Relaxed structures from a DFT study of an adatom of H on free-standing monolayer phosphorene

They can include metastable forms and reference structures, such as a clean host or a free molecule. Learned potentials proposed many of the starting structures, and made any amorphous part.

A slab (HP144, charge +2, net moment 1 μB), relaxed in r2SCAN+rVV10:
145
Lattice="19.7268 0 0 0 27.5215 0 0 0 18" pbc="T T F"
P 1.646 2.736 7.518
P 4.934 2.7 7.534
P 8.221 2.698 7.538
P 11.507 2.698 7.538
P 14.793 2.7 7.535
P 18.082 2.736 7.518
P 0 4.207 7.523
P 3.304 4.19 7.521
P 6.578 4.168 7.535
P 9.864 4.167 7.535
P 13.149 4.168 7.535
P 16.424 4.19 7.522
P 1.645 7.313 7.549
P 4.932 7.306 7.547
P 8.219 7.301 7.548
P 11.508 7.301 7.548
P 14.795 7.306 7.548
P 18.082 7.313 7.549
P 0 27.008 7.461
P 3.291 27.085 7.542
P 16.436 27.084 7.543
P 0 8.783 7.555
P 3.292 8.78 7.558
P 6.578 8.771 7.562
P 9.864 8.766 7.563
P 13.149 8.771 7.562
P 16.436 8.78 7.558
P 1.644 11.896 7.602
P 4.932 11.896 7.602
P 8.22 11.896 7.602
P 11.508 11.896 7.602
P 14.795 11.896 7.602
P 18.083 11.896 7.602
P 0 13.365 7.62
P 3.289 13.365 7.621
P 6.576 13.362 7.622
P 9.864 13.36 7.623
P 13.151 13.362 7.622
P 16.439 13.365 7.621
P 0 22.491 7.635
P 3.285 22.505 7.644
P 6.574 22.513 7.64
P 9.864 22.513 7.639
P 13.153 22.513 7.641
P 16.442 22.505 7.644
P 1.671 25.583 7.581
P 4.941 25.618 7.582
P 8.222 25.625 7.589
P 11.506 25.625 7.59
P 14.786 25.618 7.584
P 18.056 25.582 7.582
P 6.579 27.094 7.563
P 9.864 27.094 7.567
P 13.148 27.094 7.563
P 1.645 16.468 7.654
P 4.933 16.471 7.655
P 8.22 16.476 7.656
P 11.507 16.476 7.657
P 14.794 16.471 7.656
P 18.082 16.468 7.654
P 0 17.936 7.665
P 3.288 17.938 7.664
P 6.575 17.939 7.663
P 9.864 17.94 7.664
P 13.152 17.94 7.664
P 16.439 17.938 7.665
P 1.649 21.028 7.65
P 4.933 21.043 7.656
P 8.22 21.049 7.656
P 11.508 21.049 7.656
P 14.794 21.043 7.656
P 18.078 21.028 7.651
P 0.001 0.603 9.392
P 3.305 0.399 9.631
P 6.581 0.415 9.648
P 13.147 0.416 9.649
P 16.423 0.399 9.631
P 1.718 1.946 9.638
P 4.938 1.885 9.634
P 8.221 1.888 9.637
P 11.507 1.888 9.637
P 14.79 1.885 9.635
P 18.009 1.946 9.638
P 0.001 5.016 9.617
P 3.287 5.005 9.616
P 6.575 4.993 9.628
P 9.864 4.992 9.628
P 13.153 4.993 9.628
P 16.44 5.005 9.616
P 1.648 6.479 9.635
P 4.936 6.466 9.634
P 8.22 6.457 9.634
P 11.507 6.457 9.634
P 14.791 6.466 9.635
P 18.079 6.479 9.635
P 9.864 0.421 9.651
P 0 9.578 9.656
P 3.288 9.577 9.659
P 6.575 9.575 9.663
P 9.864 9.573 9.663
P 13.152 9.575 9.663
P 16.439 9.577 9.66
P 1.645 11.047 9.682
P 4.933 11.044 9.682
P 8.22 11.038 9.681
P 11.507 11.038 9.682
P 14.794 11.044 9.682
P 18.083 11.047 9.682
P 0 14.16 9.722
P 3.288 14.16 9.723
P 6.576 14.163 9.724
P 9.864 14.165 9.724
P 13.151 14.163 9.724
P 16.439 14.16 9.723
P 1.644 15.63 9.738
P 4.932 15.63 9.74
P 8.219 15.629 9.74
P 11.508 15.629 9.741
P 14.796 15.63 9.74
P 18.083 15.63 9.739
P 1.644 20.225 9.748
P 18.083 20.224 9.749
P 0.001 23.333 9.715
P 3.295 23.357 9.726
P 6.577 23.367 9.721
P 9.863 23.369 9.72
P 13.15 23.367 9.722
P 16.432 23.356 9.727
P 1.637 24.81 9.689
P 4.932 24.835 9.693
P 8.22 24.836 9.697
P 11.507 24.836 9.697
P 14.795 24.835 9.695
P 18.09 24.81 9.69
P 0 18.753 9.758
P 3.29 18.756 9.758
P 6.576 18.765 9.756
P 9.863 18.768 9.756
P 13.151 18.764 9.757
P 16.437 18.756 9.758
P 4.93 20.231 9.752
P 8.219 20.233 9.752
P 11.508 20.233 9.753
P 14.797 20.23 9.753
H 0.001 27.3 10.539

A slab (HP144, charge +1), relaxed in r2SCAN+rVV10:
145
Lattice="19.7268 0 0 0 27.5215 0 0 0 18" pbc="T T F"
P 1.647 2.737 7.547
P 18.081 2.737 7.547
P 0 8.769 7.546
P 3.293 8.766 7.548
P 16.434 8.766 7.548
P 1.645 11.883 7.55
P 4.934 11.882 7.549
P 11.506 11.88 7.55
P 14.793 11.882 7.55
P 18.082 11.883 7.55
P 0 13.352 7.549
P 3.29 13.352 7.55
P 16.437 13.352 7.55
P 0 27.023 7.462
P 3.293 27.098 7.546
P 16.434 27.098 7.546
P 4.935 2.7 7.563
P 8.221 2.696 7.566
P 11.506 2.696 7.566
P 14.792 2.7 7.564
P 0 4.205 7.553
P 3.305 4.189 7.55
P 6.58 4.169 7.562
P 9.864 4.169 7.562
P 13.148 4.169 7.562
P 16.423 4.189 7.55
P 1.645 7.301 7.558
P 4.933 7.292 7.557
P 8.22 7.284 7.557
P 11.507 7.284 7.557
P 14.794 7.292 7.557
P 18.082 7.301 7.558
P 6.58 8.758 7.551
P 9.864 8.754 7.552
P 13.148 8.758 7.551
P 8.221 11.88 7.55
P 6.578 13.351 7.551
P 9.864 13.351 7.551
P 13.149 13.351 7.551
P 1.646 16.47 7.561
P 4.935 16.471 7.562
P 8.221 16.474 7.563
P 11.506 16.474 7.563
P 14.792 16.471 7.562
P 18.081 16.47 7.561
P 0 17.938 7.571
P 3.29 17.939 7.571
P 6.577 17.944 7.571
P 9.864 17.945 7.571
P 13.15 17.944 7.571
P 16.437 17.939 7.571
P 1.649 21.042 7.576
P 18.078 21.042 7.576
P 4.935 21.057 7.581
P 8.22 21.06 7.581
P 11.507 21.06 7.581
P 14.792 21.056 7.582
P 0 22.504 7.578
P 3.286 22.519 7.589
P 6.576 22.53 7.586
P 9.864 22.531 7.585
P 13.151 22.529 7.586
P 16.441 22.519 7.589
P 1.672 25.598 7.565
P 4.943 25.632 7.569
P 8.223 25.637 7.576
P 11.504 25.637 7.576
P 14.784 25.631 7.569
P 18.055 25.598 7.567
P 6.581 27.11 7.569
P 9.864 27.111 7.574
P 13.146 27.11 7.569
P 0 0.596 9.404
P 3.306 0.391 9.642
P 16.422 0.39 9.642
P 0 5.023 9.642
P 3.288 5.011 9.64
P 16.439 5.011 9.64
P 0 9.593 9.634
P 3.289 9.591 9.636
P 6.577 9.586 9.639
P 9.864 9.584 9.64
P 13.15 9.586 9.639
P 16.438 9.591 9.636
P 1.645 11.061 9.639
P 4.935 11.058 9.639
P 8.221 11.055 9.64
P 11.506 11.055 9.64
P 14.792 11.058 9.639
P 18.082 11.061 9.639
P 0 14.169 9.64
P 3.29 14.169 9.641
P 6.577 14.17 9.643
P 9.863 14.17 9.643
P 13.149 14.17 9.643
P 16.438 14.169 9.641
P 1.645 15.638 9.646
P 4.933 15.639 9.647
P 8.22 15.64 9.648
P 11.507 15.64 9.649
P 14.794 15.639 9.647
P 18.082 15.638 9.646
P 6.582 0.407 9.663
P 9.864 0.411 9.666
P 13.145 0.407 9.663
P 1.718 1.936 9.662
P 4.938 1.878 9.659
P 8.221 1.885 9.662
P 11.506 1.884 9.662
P 14.789 1.878 9.66
P 18.009 1.936 9.662
P 6.576 4.997 9.651
P 9.864 4.994 9.652
P 13.151 4.997 9.652
P 1.649 6.486 9.65
P 4.938 6.474 9.65
P 8.221 6.466 9.65
P 11.506 6.466 9.651
P 14.79 6.474 9.65
P 18.078 6.486 9.65
P 0 18.749 9.665
P 3.291 18.752 9.665
P 6.578 18.758 9.665
P 9.863 18.76 9.665
P 13.149 18.758 9.665
P 16.436 18.752 9.665
P 1.645 20.218 9.664
P 4.932 20.226 9.668
P 8.22 20.231 9.669
P 11.507 20.231 9.669
P 14.795 20.225 9.669
P 18.082 20.218 9.664
P 0 23.322 9.668
P 3.296 23.344 9.682
P 16.431 23.343 9.681
P 6.578 23.353 9.677
P 9.863 23.352 9.677
P 13.149 23.352 9.677
P 1.637 24.797 9.661
P 4.933 24.823 9.667
P 8.221 24.825 9.672
P 11.506 24.825 9.672
P 14.794 24.823 9.668
P 18.089 24.797 9.662
H 0.001 27.277 10.538

A slab (HP144, net moment 1 μB), relaxed in r2SCAN+rVV10:
145
Lattice="19.7268 0 0 0 27.5215 0 0 0 18" pbc="T T F"
P 0 26.974 6.978
P 1.661 25.594 7.201
P 18.066 25.594 7.201
P 8.218 2.706 7.347
P 11.509 2.706 7.347
P 6.575 8.753 7.348
P 9.864 8.752 7.348
P 13.152 8.753 7.348
P 1.644 11.873 7.337
P 4.931 11.873 7.336
P 8.22 11.873 7.335
P 11.508 11.873 7.335
P 14.796 11.873 7.336
P 18.083 11.873 7.337
P 0 13.343 7.33
P 3.287 13.343 7.329
P 6.576 13.343 7.328
P 9.864 13.343 7.328
P 13.152 13.343 7.329
P 16.44 13.343 7.329
P 1.644 16.465 7.313
P 4.932 16.465 7.315
P 8.22 16.466 7.315
P 11.508 16.466 7.315
P 14.796 16.465 7.315
P 18.083 16.465 7.313
P 0 17.934 7.306
P 3.288 17.935 7.307
P 6.575 17.935 7.31
P 9.864 17.936 7.309
P 13.152 17.935 7.31
P 16.439 17.935 7.308
P 1.646 21.058 7.285
P 4.928 21.056 7.3
P 8.217 21.055 7.296
P 11.51 21.055 7.296
P 14.799 21.056 7.3
P 18.081 21.058 7.285
P 0 22.523 7.285
P 3.288 22.528 7.289
P 6.572 22.526 7.291
P 9.864 22.523 7.291
P 13.155 22.526 7.291
P 16.439 22.528 7.289
P 8.219 25.647 7.291
P 11.508 25.647 7.291
P 4.923 25.672 7.288
P 14.804 25.672 7.288
P 3.259 27.125 7.292
P 6.58 27.125 7.308
P 9.864 27.117 7.306
P 13.147 27.125 7.308
P 16.469 27.124 7.292
P 1.621 2.671 7.433
P 4.929 2.691 7.365
P 14.798 2.691 7.365
P 18.106 2.672 7.434
P 3.272 4.144 7.387
P 16.455 4.144 7.387
P 0 4.162 7.401
P 6.567 4.168 7.361
P 9.864 4.175 7.354
P 13.16 4.168 7.361
P 1.643 7.279 7.369
P 4.93 7.283 7.354
P 8.218 7.283 7.353
P 11.509 7.283 7.353
P 14.797 7.283 7.355
P 18.084 7.279 7.369
P 0 8.749 7.359
P 3.285 8.751 7.354
P 16.442 8.751 7.355
P 1.625 24.843 9.324
P 18.102 24.843 9.324
P 3.277 0.379 9.414
P 6.588 0.382 9.411
P 9.863 0.396 9.407
P 13.139 0.382 9.411
P 16.451 0.379 9.414
P 4.935 1.834 9.439
P 14.792 1.834 9.439
P 8.221 1.864 9.429
P 11.506 1.864 9.429
P 6.575 4.993 9.449
P 9.864 4.993 9.444
P 13.152 4.993 9.449
P 4.934 6.466 9.446
P 8.219 6.463 9.444
P 11.508 6.463 9.444
P 14.793 6.466 9.446
P 0 9.59 9.442
P 3.289 9.589 9.438
P 6.575 9.587 9.433
P 9.864 9.586 9.433
P 13.152 9.587 9.433
P 16.438 9.589 9.438
P 1.645 11.059 9.431
P 4.933 11.058 9.428
P 8.22 11.056 9.427
P 11.507 11.056 9.427
P 14.794 11.058 9.428
P 18.082 11.059 9.431
P 0 14.179 9.414
P 3.287 14.179 9.414
P 6.576 14.178 9.413
P 9.864 14.178 9.413
P 13.151 14.178 9.413
P 16.44 14.179 9.414
P 1.644 15.649 9.406
P 4.932 15.648 9.407
P 8.22 15.648 9.407
P 11.507 15.648 9.407
P 14.796 15.648 9.407
P 18.083 15.649 9.406
P 0 18.772 9.391
P 3.285 18.77 9.393
P 6.575 18.768 9.396
P 9.864 18.77 9.394
P 13.152 18.767 9.396
P 16.442 18.77 9.393
P 1.643 20.241 9.38
P 4.931 20.238 9.391
P 8.218 20.238 9.388
P 11.509 20.238 9.388
P 14.796 20.238 9.391
P 18.084 20.241 9.381
P 9.864 23.348 9.378
P 0 23.364 9.374
P 3.274 23.372 9.374
P 6.567 23.357 9.376
P 13.16 23.357 9.376
P 16.454 23.372 9.374
P 4.926 24.832 9.37
P 8.219 24.818 9.377
P 11.508 24.818 9.377
P 14.801 24.831 9.37
P 1.71 1.938 9.549
P 18.017 1.938 9.549
P 0 5.007 9.48
P 3.292 4.997 9.468
P 16.435 4.997 9.468
P 1.651 6.471 9.465
P 18.076 6.471 9.465
P 0 0.506 9.586
H -0.001 0.452 11.022

A slab (HP144, net moment 1 μB), relaxed in r2SCAN+rVV10:
145
Lattice="19.7268 0 0 0 27.5215 0 0 0 18" pbc="T T F"
P 1.735 25.853 7.481
P 4.928 25.738 7.601
P 3.375 27.321 7.59
P 8.24 2.744 7.716
P 11.528 2.727 7.724
P 14.817 2.718 7.731
P 18.101 2.729 7.731
P 1.663 2.765 7.701
P 4.958 2.758 7.718
P 0.004 4.216 7.735
P 3.315 4.23 7.728
P 6.604 4.226 7.738
P 9.889 4.205 7.742
P 13.175 4.191 7.746
P 16.455 4.193 7.75
P 4.925 21.013 7.711
P 8.202 21.048 7.729
P 11.491 21.037 7.741
P 3.264 22.467 7.693
P 6.551 22.511 7.684
P 9.851 22.513 7.712
P 13.14 22.502 7.738
P 11.525 25.644 7.694
P 14.815 25.625 7.712
P 18.143 25.622 7.728
P 8.234 25.671 7.659
P 9.892 27.128 7.68
P 13.178 27.109 7.699
P 16.48 27.076 7.723
P 6.61 27.163 7.656
P 19.725 27.178 7.667
P 1.652 7.312 7.773
P 4.942 7.312 7.774
P 8.232 7.312 7.777
P 11.519 7.308 7.777
P 14.805 7.307 7.778
P 18.089 7.31 7.777
P 0.006 8.779 7.788
P 3.297 8.78 7.785
P 6.587 8.78 7.787
P 9.877 8.779 7.788
P 13.162 8.777 7.791
P 16.446 8.778 7.791
P 1.642 11.878 7.803
P 4.93 11.877 7.802
P 8.218 11.876 7.802
P 11.505 11.876 7.803
P 14.791 11.878 7.805
P 18.08 11.879 7.804
P 3.286 13.346 7.804
P 6.574 13.345 7.802
P 9.861 13.345 7.803
P 13.147 13.346 7.806
P 16.435 13.347 7.807
P 19.724 13.347 7.808
P 1.631 16.44 7.794
P 4.922 16.445 7.788
P 8.209 16.449 7.789
P 14.772 16.434 7.793
P 18.066 16.439 7.796
P 11.491 16.45 7.793
P 3.274 17.91 7.783
P 6.565 17.916 7.774
P 9.848 17.921 7.776
P 13.137 17.915 7.782
P 16.416 17.902 7.794
P 19.711 17.907 7.793
P 1.618 20.998 7.766
P 14.776 21.027 7.768
P 18.037 20.973 7.752
P 19.679 22.44 7.807
P 16.427 22.482 7.755
P 1.567 24.574 9.402
P 3.312 0.464 9.724
P 6.534 23.409 9.745
P 8.206 24.847 9.746
P 4.898 24.887 9.689
P 0.042 0.432 9.771
P 6.594 0.43 9.762
P 9.881 0.411 9.777
P 13.172 0.401 9.792
P 16.469 0.397 9.806
P 1.664 1.924 9.78
P 4.969 1.921 9.801
P 8.244 1.888 9.792
P 11.53 1.874 9.801
P 14.82 1.864 9.809
P 18.103 1.879 9.814
P 0.014 5.003 9.839
P 3.303 5.007 9.834
P 6.597 5.01 9.84
P 9.88 5 9.842
P 13.168 4.994 9.844
P 16.453 4.996 9.847
P 4.917 20.233 9.818
P 8.2 20.248 9.83
P 11.489 20.237 9.84
P 3.337 23.328 9.768
P 16.425 23.336 9.837
P 9.842 23.368 9.787
P 13.13 23.351 9.815
P 11.496 24.829 9.787
P 14.783 24.81 9.802
P 18.082 24.784 9.829
P 1.656 6.474 9.856
P 4.948 6.476 9.858
P 8.242 6.479 9.86
P 11.526 6.466 9.859
P 14.809 6.465 9.861
P 18.094 6.469 9.86
P 0.003 9.583 9.885
P 3.291 9.583 9.883
P 6.581 9.583 9.884
P 9.868 9.582 9.884
P 13.155 9.583 9.886
P 16.442 9.584 9.887
P 1.647 11.053 9.891
P 4.935 11.052 9.89
P 8.224 11.053 9.891
P 11.51 11.053 9.892
P 14.797 11.054 9.893
P 18.086 11.053 9.893
P 3.284 14.168 9.894
P 6.57 14.169 9.891
P 9.854 14.169 9.892
P 13.137 14.166 9.896
P 16.428 14.166 9.897
P 19.719 14.165 9.899
P 1.637 15.635 9.889
P 4.926 15.639 9.884
P 8.212 15.641 9.884
P 11.496 15.64 9.888
P 14.781 15.634 9.89
P 18.074 15.635 9.891
P 3.287 18.746 9.865
P 16.406 18.722 9.881
P 19.702 18.732 9.879
P 6.565 18.77 9.851
P 9.841 18.774 9.854
P 13.124 18.757 9.864
P 1.629 20.198 9.858
P 14.777 20.214 9.863
P 18.051 20.198 9.854
P 19.587 23.165 9.937
H 1.593 25.44 10.519

A slab (HP144, net moment 1 μB), relaxed in r2SCAN+rVV10:
145
Lattice="19.7268 0 0 0 27.5215 0 0 0 18" pbc="T T F"
P 6.597 8.774 7.547
P 1.647 11.875 7.536
P 4.936 11.876 7.534
P 8.225 11.878 7.535
P 11.513 11.876 7.536
P 14.799 11.875 7.539
P 18.087 11.874 7.539
P 0.003 13.344 7.534
P 3.29 13.346 7.533
P 6.579 13.347 7.532
P 9.869 13.347 7.532
P 13.156 13.346 7.533
P 16.443 13.344 7.534
P 1.64 16.466 7.541
P 4.925 16.466 7.543
P 8.21 16.466 7.541
P 11.496 16.463 7.538
P 14.786 16.463 7.536
P 18.078 16.463 7.537
P 9.853 17.936 7.549
P 13.14 17.932 7.546
P 16.432 17.932 7.545
P 4.947 2.737 7.597
P 8.236 2.712 7.605
P 11.524 2.699 7.619
P 0.013 4.17 7.641
P 3.331 4.242 7.564
P 6.601 4.19 7.591
P 9.886 4.174 7.597
P 13.175 4.163 7.617
P 1.657 7.287 7.576
P 4.953 7.301 7.562
P 8.237 7.297 7.562
P 11.524 7.286 7.574
P 14.812 7.277 7.584
P 18.093 7.277 7.592
P 16.452 8.749 7.568
P 0.007 8.751 7.563
P 3.3 8.762 7.552
P 9.884 8.762 7.555
P 13.171 8.75 7.563
P 3.282 17.937 7.555
P 6.567 17.938 7.553
P 19.721 17.934 7.55
P 14.764 21.026 7.563
P 18.07 21.04 7.574
P 1.639 21.053 7.587
P 4.914 21.068 7.597
P 8.195 21.063 7.587
P 11.481 21.051 7.577
P 3.27 22.537 7.626
P 6.556 22.538 7.612
P 9.842 22.527 7.599
P 13.131 22.512 7.587
P 16.411 22.496 7.585
P 19.713 22.514 7.601
P 8.199 25.639 7.627
P 11.491 25.632 7.625
P 14.78 25.628 7.648
P 6.559 27.116 7.631
P 9.849 27.104 7.625
P 13.138 27.098 7.645
P 1.692 2.742 7.656
P 14.809 2.681 7.654
P 18.128 2.665 7.712
P 16.475 4.126 7.665
P 1.634 25.643 7.681
P 18.047 25.599 7.651
P 4.899 25.664 7.656
P 3.256 27.137 7.677
P 16.424 27.093 7.672
P 19.686 27.07 7.746
P 0.009 9.595 9.643
P 3.298 9.595 9.637
P 6.589 9.599 9.634
P 9.874 9.598 9.639
P 13.162 9.596 9.644
P 16.447 9.596 9.647
P 1.653 11.063 9.63
P 4.941 11.065 9.628
P 8.232 11.069 9.629
P 11.518 11.065 9.63
P 14.803 11.066 9.633
P 18.092 11.064 9.634
P -0.001 14.166 9.624
P 3.287 14.165 9.624
P 6.575 14.165 9.623
P 9.862 14.166 9.623
P 13.149 14.168 9.622
P 16.437 14.168 9.623
P 1.643 15.634 9.627
P 4.93 15.634 9.628
P 8.217 15.634 9.627
P 11.504 15.636 9.625
P 14.793 15.637 9.624
P 18.081 15.636 9.624
P 9.848 18.74 9.646
P 13.133 18.733 9.643
P 16.425 18.734 9.642
P 19.715 18.735 9.648
P 14.777 20.2 9.649
P 6.575 0.445 9.707
P 9.854 0.418 9.71
P 13.127 0.4 9.734
P 4.944 1.922 9.698
P 8.226 1.9 9.698
P 11.499 1.882 9.713
P 14.767 1.869 9.745
P 0.023 5.026 9.711
P 3.322 5.035 9.661
P 6.595 5.03 9.674
P 9.877 5.019 9.678
P 13.164 5.012 9.696
P 16.456 5.014 9.728
P 1.669 6.496 9.675
P 4.959 6.51 9.66
P 8.24 6.494 9.659
P 11.523 6.484 9.671
P 14.809 6.48 9.685
P 18.098 6.489 9.695
P 3.278 18.739 9.653
P 6.564 18.741 9.651
P 1.632 20.205 9.665
P 4.92 20.21 9.672
P 8.206 20.211 9.666
P 11.493 20.207 9.658
P 18.069 20.202 9.656
P 3.28 23.327 9.732
P 6.558 23.342 9.71
P 9.841 23.33 9.697
P 13.123 23.308 9.689
P 16.393 23.263 9.69
P 19.711 23.29 9.704
P 18.038 24.723 9.713
P 1.618 24.784 9.745
P 4.914 24.813 9.737
P 8.204 24.809 9.713
P 11.491 24.79 9.707
P 14.775 24.765 9.722
P 19.652 0.346 9.817
P 16.405 0.401 9.765
P 3.282 0.489 9.752
P 18.053 1.868 9.824
P 1.736 2.051 9.756
H 18.844 26.837 10.468

A slab (HP144, net moment 1 μB), relaxed in r2SCAN+rVV10:
145
Lattice="19.7268 0 0 0 27.5215 0 0 0 18" pbc="T T F"
P 0 26.988 6.98
P 1.66 25.607 7.199
P 18.067 25.607 7.199
P 8.218 2.719 7.345
P 11.509 2.719 7.345
P 1.644 11.886 7.343
P 4.932 11.886 7.342
P 8.22 11.886 7.342
P 11.507 11.886 7.342
P 14.796 11.886 7.343
P 18.083 11.886 7.344
P 0 13.355 7.336
P 3.287 13.356 7.336
P 6.576 13.356 7.336
P 9.864 13.356 7.336
P 13.151 13.356 7.336
P 16.44 13.356 7.336
P 1.644 16.477 7.318
P 4.932 16.477 7.32
P 8.22 16.478 7.322
P 11.508 16.478 7.322
P 14.795 16.477 7.32
P 18.083 16.477 7.318
P 0 17.946 7.31
P 3.288 17.946 7.312
P 6.575 17.947 7.314
P 9.864 17.947 7.314
P 13.152 17.947 7.315
P 16.439 17.946 7.312
P 1.646 21.07 7.286
P 4.928 21.068 7.301
P 8.217 21.066 7.298
P 11.51 21.066 7.298
P 14.799 21.068 7.302
P 18.081 21.07 7.286
P 0 22.535 7.285
P 3.288 22.54 7.289
P 6.573 22.537 7.291
P 9.864 22.534 7.291
P 13.155 22.537 7.291
P 16.439 22.54 7.289
P 4.924 25.684 7.285
P 8.219 25.659 7.289
P 11.508 25.659 7.289
P 14.803 25.684 7.285
P 3.259 27.136 7.289
P 6.581 27.138 7.305
P 9.864 27.13 7.304
P 13.147 27.138 7.306
P 16.468 27.136 7.289
P 1.621 2.685 7.432
P 4.929 2.705 7.363
P 14.798 2.705 7.363
P 18.106 2.685 7.432
P 0 4.175 7.402
P 3.272 4.158 7.387
P 6.567 4.182 7.361
P 9.864 4.189 7.353
P 13.16 4.182 7.361
P 16.456 4.157 7.387
P 1.643 7.293 7.372
P 4.93 7.297 7.357
P 8.218 7.297 7.357
P 11.509 7.297 7.357
P 14.797 7.297 7.358
P 18.084 7.293 7.372
P 0 8.763 7.363
P 3.285 8.765 7.359
P 6.575 8.767 7.352
P 9.864 8.765 7.353
P 13.152 8.767 7.353
P 16.442 8.765 7.359
P 1.625 24.857 9.322
P 18.103 24.857 9.322
P 3.277 0.391 9.411
P 6.588 0.394 9.409
P 9.864 0.408 9.405
P 13.139 0.394 9.409
P 16.45 0.391 9.411
P 4.935 1.846 9.436
P 14.792 1.846 9.437
P 8.221 1.876 9.426
P 11.506 1.876 9.426
P 6.575 5.004 9.45
P 9.864 5.004 9.445
P 13.152 5.004 9.45
P 4.934 6.477 9.448
P 8.219 6.474 9.447
P 11.508 6.474 9.447
P 14.794 6.477 9.448
P 0 9.602 9.447
P 3.289 9.601 9.444
P 6.575 9.599 9.439
P 9.864 9.598 9.439
P 13.152 9.599 9.439
P 16.438 9.601 9.444
P 1.645 11.071 9.437
P 4.933 11.07 9.435
P 8.22 11.068 9.433
P 11.507 11.068 9.434
P 14.794 11.07 9.435
P 18.083 11.071 9.437
P 0 14.193 9.421
P 3.287 14.192 9.421
P 6.575 14.192 9.42
P 9.864 14.191 9.421
P 13.152 14.192 9.421
P 16.44 14.192 9.421
P 1.644 15.662 9.412
P 4.931 15.662 9.413
P 8.22 15.661 9.414
P 11.507 15.661 9.414
P 14.796 15.662 9.413
P 18.083 15.662 9.412
P 0 18.786 9.394
P 3.285 18.784 9.396
P 6.575 18.781 9.4
P 9.864 18.784 9.399
P 13.152 18.781 9.4
P 16.442 18.784 9.396
P 1.643 20.255 9.382
P 4.931 20.252 9.393
P 8.218 20.252 9.391
P 11.509 20.252 9.391
P 14.796 20.252 9.393
P 18.084 20.255 9.382
P 0 23.378 9.374
P 3.273 23.386 9.373
P 6.567 23.37 9.375
P 9.864 23.361 9.378
P 13.16 23.37 9.375
P 16.454 23.386 9.373
P 4.926 24.845 9.368
P 8.219 24.831 9.376
P 11.508 24.831 9.376
P 14.801 24.845 9.368
P 1.71 1.95 9.547
P 18.018 1.95 9.547
P 0 5.019 9.482
P 3.292 5.008 9.468
P 16.435 5.008 9.468
P 1.651 6.482 9.467
P 18.076 6.482 9.467
P 0 0.517 9.585
H 0 0.461 11.02

A slab (HP144, charge +1), relaxed in HSE06:
145
Lattice="19.7035 0 0 0 27.4992 0 0 0 18" pbc="T T F"
P 1.645 2.738 7.546
P 18.059 2.738 7.546
P 0 26.993 7.467
P 3.29 27.073 7.545
P 16.414 27.073 7.545
P 4.93 2.699 7.561
P 8.212 2.694 7.565
P 11.492 2.694 7.565
P 14.774 2.699 7.561
P 0 4.206 7.556
P 3.302 4.189 7.551
P 6.573 4.167 7.562
P 9.852 4.166 7.562
P 13.131 4.167 7.562
P 16.402 4.188 7.552
P 1.643 7.296 7.565
P 4.927 7.287 7.565
P 8.21 7.279 7.564
P 11.494 7.279 7.564
P 14.777 7.287 7.565
P 18.061 7.296 7.565
P 9.852 8.749 7.561
P 0 8.764 7.557
P 3.289 8.76 7.559
P 6.571 8.753 7.561
P 13.132 8.753 7.561
P 16.415 8.76 7.559
P 1.643 11.873 7.566
P 4.928 11.872 7.565
P 8.211 11.87 7.565
P 11.493 11.87 7.565
P 14.776 11.872 7.565
P 18.061 11.873 7.566
P 0 13.342 7.567
P 3.286 13.341 7.567
P 6.57 13.34 7.567
P 9.852 13.34 7.568
P 13.134 13.34 7.567
P 16.418 13.341 7.567
P 1.644 16.454 7.577
P 4.929 16.456 7.578
P 8.211 16.459 7.579
P 11.493 16.459 7.579
P 14.775 16.456 7.578
P 18.06 16.454 7.577
P 0 17.921 7.586
P 3.286 17.923 7.586
P 6.569 17.927 7.586
P 9.852 17.929 7.586
P 13.135 17.927 7.586
P 16.418 17.923 7.586
P 1.648 21.021 7.587
P 4.929 21.036 7.592
P 8.211 21.04 7.591
P 11.493 21.04 7.591
P 14.774 21.036 7.592
P 18.056 21.021 7.587
P 0 22.482 7.585
P 3.282 22.497 7.598
P 6.568 22.508 7.594
P 9.852 22.511 7.593
P 13.135 22.508 7.594
P 16.421 22.497 7.598
P 1.672 25.571 7.569
P 4.937 25.607 7.57
P 8.213 25.614 7.576
P 11.49 25.614 7.576
P 14.766 25.607 7.57
P 18.031 25.571 7.57
P 6.573 27.086 7.568
P 9.852 27.088 7.572
P 13.131 27.086 7.568
P 0 0.596 9.392
P 3.303 0.391 9.625
P 6.574 0.406 9.648
P 13.13 0.406 9.648
P 16.401 0.391 9.625
P 1.718 1.935 9.644
P 4.933 1.878 9.643
P 8.212 1.882 9.648
P 11.492 1.882 9.648
P 14.771 1.878 9.643
P 17.986 1.935 9.644
P 0 5.017 9.635
P 3.284 5.004 9.631
P 6.569 4.989 9.641
P 9.852 4.987 9.641
P 13.135 4.989 9.641
P 16.42 5.004 9.632
P 1.647 6.479 9.644
P 4.933 6.466 9.644
P 8.212 6.458 9.643
P 11.492 6.458 9.643
P 14.771 6.466 9.644
P 18.056 6.479 9.644
P 0 9.582 9.635
P 3.285 9.58 9.637
P 6.569 9.575 9.639
P 9.852 9.573 9.639
P 13.135 9.575 9.639
P 16.418 9.58 9.637
P 1.643 11.05 9.642
P 4.929 11.047 9.642
P 8.211 11.044 9.642
P 11.492 11.044 9.642
P 14.775 11.047 9.642
P 18.06 11.05 9.642
P 0 14.156 9.646
P 3.286 14.157 9.647
P 6.57 14.157 9.647
P 9.852 14.157 9.647
P 13.134 14.157 9.647
P 16.418 14.157 9.647
P 9.852 0.409 9.652
P 1.643 15.625 9.651
P 4.928 15.626 9.652
P 8.211 15.627 9.653
P 11.493 15.627 9.653
P 14.776 15.626 9.652
P 18.061 15.625 9.651
P 0 18.733 9.667
P 3.287 18.736 9.667
P 6.57 18.743 9.667
P 9.852 18.745 9.667
P 13.133 18.742 9.667
P 16.416 18.736 9.667
P 1.642 20.202 9.665
P 4.926 20.209 9.668
P 8.21 20.215 9.668
P 11.494 20.215 9.668
P 14.777 20.209 9.668
P 18.061 20.202 9.665
P 0 23.301 9.661
P 3.294 23.324 9.676
P 6.571 23.335 9.671
P 9.852 23.335 9.67
P 13.133 23.335 9.671
P 16.41 23.323 9.676
P 1.636 24.775 9.654
P 4.927 24.804 9.658
P 8.211 24.807 9.661
P 11.493 24.807 9.661
P 14.776 24.804 9.658
P 18.067 24.775 9.654
H 0 27.267 10.533
